Relaxed structures: VSb2Se4

One point defect at a time was put into VSb2Se4: V vacancy (site 2 of 2); Sb vacancy (site 1 of 2). The perfect cell has 28 atoms. Its lattice was held, and the atoms relaxed.

VSb2Se4 (C2/m), spin-polarized, relaxed in r2SCAN+rVV10:
{"group": "C2/m", "cell": {"a": 13.0, "b": 3.927, "c": 15.707, "beta": 114.03}, "sites": [["Sb", "4i", 0.1431, 0.5, 0.8665], ["Sb", "4i", 0.2313, 0, 0.3738], ["Se", "4i", 0.0122, 0, 0.1703], ["Se", "4i", 0.1074, 0.5, 0.4573], ["Se", "4i", 0.1506, 0.5, 0.0362], ["Se", "4i", 0.1592, 0, 0.6737], ["V", "2a", 0, 0, 0], ["V", "2c", 0, 0, 0.5]]}

VSb2Se4 (started in C2/m), spin-polarized, relaxed in rVV10 (doubtful: it relaxed to a cell whose proportions differ from the given one's by over 8%):
{"group": "P-1", "cell": {"a": 4.006, "b": 6.888, "c": 14.327, "alpha": 87.68, "beta": 81.97, "gamma": 73.09}, "sites": [["Sb", "2i", 0.1455, 0.0809, 0.6283], ["Sb", "2i", 0.2181, 0.4255, 0.1386], ["Se", "2i", 0.1475, 0.2516, 0.4534], ["Se", "2i", 0.158, 0.8554, 0.8282], ["Se", "2i", 0.3886, 0.2598, 0.963], ["Se", "2i", 0.487, 0.3508, 0.6755], ["V", "1a", 0, 0, 0], ["V", "1h", 0.5, 0.5, 0.5]]}

A neutral V vacancy (site 2 of 2) in VSb2Se4 (C2/m), 28-atom cell, spin-polarized, relaxed in r2SCAN+rVV10:
27
Lattice="-6.4998 -1.9637 -0.0232 0 -7.8549 0 0.0518 1.9637 14.3456" pbc="T T T"
V 0 -3.927 0
V 0 0 0
Se -4.78 -7.85 0.496
Se -4.785 -3.931 0.497
Sb -2.694 -5.897 1.923
Sb -2.692 -1.97 1.933
Se -0.919 -0.006 2.448
Se -0.912 -3.929 2.459
Se -4.299 -7.842 4.554
Se -4.125 -3.908 4.711
Sb -5.797 -1.943 5.347
Sb -6.002 -5.942 5.523
Se -1.516 -5.761 6.471
Se -1.64 -2.067 6.489
V -3.224 -3.927 7.161
Se -4.808 -5.788 7.833
Se -4.932 -2.094 7.851
Sb -0.446 -1.913 8.799
Sb -0.651 -5.912 8.975
Se -2.323 -3.947 9.612
Se -2.149 -0.013 9.768
Se -5.529 -7.849 11.874
Se -5.536 -3.926 11.864
Sb -3.756 -5.885 12.389
Sb -3.754 -1.958 12.399
Se -1.663 -3.924 13.825
Se -1.668 -0.005 13.826

A neutral V vacancy (site 2 of 2) in VSb2Se4 (C2/m), 28-atom cell, spin-polarized, relaxed in rVV10 (doubtful: it relaxed to a cell whose proportions differ from the given one's by over 8%):
27
Lattice="-6.5902 -2.003 0 0 -8.0118 0.0006 0.0022 2.0018 14.1863" pbc="T T T"
V 0 -4.006 0
V 0 0 0
Se -4.877 -8.006 0.516
Se -4.882 -4.01 0.523
Sb -2.782 -6.017 1.987
Sb -2.778 -2.007 2.009
Se -0.936 -0.004 2.448
Se -0.934 -4.01 2.457
Se -4.34 -8.013 4.492
Se -4.217 -3.972 4.633
Sb -5.922 -1.958 5.29
Sb -6.138 -6.063 5.445
Se -1.608 -5.878 6.34
Se -1.701 -2.125 6.37
V -3.294 -4.006 7.093
Se -4.887 -5.888 7.817
Se -4.98 -2.135 7.847
Sb -0.45 -1.95 8.742
Sb -0.666 -6.055 8.897
Se -2.371 -4.041 9.554
Se -2.248 0.001 9.695
Se -5.652 -8.008 11.739
Se -5.654 -4.003 11.73
Sb -3.81 -6.006 12.178
Sb -3.806 -1.996 12.2
Se -1.707 -4.003 13.664
Se -1.711 -0.007 13.671

A neutral Sb vacancy (site 1 of 2) in VSb2Se4 (C2/m), 28-atom cell, spin-polarized, relaxed in r2SCAN+rVV10:
27
Lattice="-6.4998 -1.9637 -0.0232 0 -7.8549 0 0.0518 1.9637 14.3456" pbc="T T T"
V -6.488 -5.958 0.023
V -6.496 -9.773 0.074
Se -4.734 -7.868 0.565
Se -4.82 -3.935 0.557
Sb -2.605 -1.954 2.012
Sb -2.662 -5.931 2.102
Se -0.858 -3.954 2.497
Se -0.858 0.001 2.587
Se -4.159 -7.881 4.69
Se -4.146 -3.901 4.698
Sb -5.737 -5.898 5.275
Se -1.624 -1.945 6.39
Se -1.671 -5.863 6.472
V -3.329 -3.829 7.002
V -3.358 -0.082 7.004
Se -4.863 -5.876 7.758
Se -4.745 -1.957 7.913
Sb -0.576 -5.891 8.819
Sb -0.582 -1.925 8.776
Se -2.273 -3.91 9.517
Se -2.305 0.018 9.502
Se -5.557 -7.834 11.935
Se -5.538 -3.966 11.902
Sb -3.742 -5.906 12.459
Sb -3.821 -1.968 12.466
Se -1.701 -3.941 13.938
Se -1.618 -0.004 13.898

A neutral Sb vacancy (site 1 of 2) in VSb2Se4 (C2/m), 28-atom cell, spin-polarized, relaxed in rVV10 (doubtful: it relaxed to a cell whose proportions differ from the given one's by over 8%):
27
Lattice="-6.5902 -2.003 0 0 -8.0118 0.0006 0.0022 2.0018 14.1863" pbc="T T T"
V -0.006 -4.044 0.022
V -6.589 -9.997 0.102
Se -4.856 -8.013 0.581
Se -4.9 -4.023 0.571
Sb -2.694 -1.976 2.07
Sb -2.739 -6.067 2.156
Se -0.887 -4.021 2.469
Se -0.861 -0.01 2.6
Se -4.288 -8.06 4.614
Se -4.277 -3.973 4.614
Sb -5.919 -6.033 5.214
Se -1.69 -1.982 6.28
Se -1.756 -5.969 6.375
V -3.4 -3.879 6.914
V -3.418 -0.11 6.932
Se -4.894 -5.986 7.733
Se -4.769 -2 7.943
Sb -0.56 -1.973 8.724
Sb -0.569 -6.003 8.759
Se -2.297 -3.985 9.474
Se -2.325 0.016 9.461
Se -5.675 -4.037 11.745
Se -5.687 -7.998 11.798
Sb -3.812 -6.021 12.269
Sb -3.884 -2.009 12.253
Se -1.694 0.006 13.722
Se -1.732 -4.031 13.762
